Relaxed structures from a DFT study of gaseous BH2(OiPr); name: isopropoxyborane

They can include metastable forms and fragments. An ion may have rearranged or come apart. Learned potentials proposed many of the starting structures.

The cation of BH2(OiPr) (1 B, 3 C, 9 H and 1 O atoms, charge +1, doublet), relaxed in ωB97X-D3(BJ):
14
pbc="F F F"
B 0.215 -1.944 -1.107
H 0.566 -3.067 -0.779
H 0.295 -1.666 -2.299
C -0.975 1.18 -0.407
C -0.364 0.148 0.538
C 0.998 0.48 1.098
O -0.265 -1.098 -0.265
H -1.15 2.088 0.191
H -1.939 0.841 -0.813
H -0.281 1.424 -1.224
H -1.094 -0.138 1.312
H 1.711 0.727 0.297
H 0.89 1.365 1.744
H 1.392 -0.34 1.714
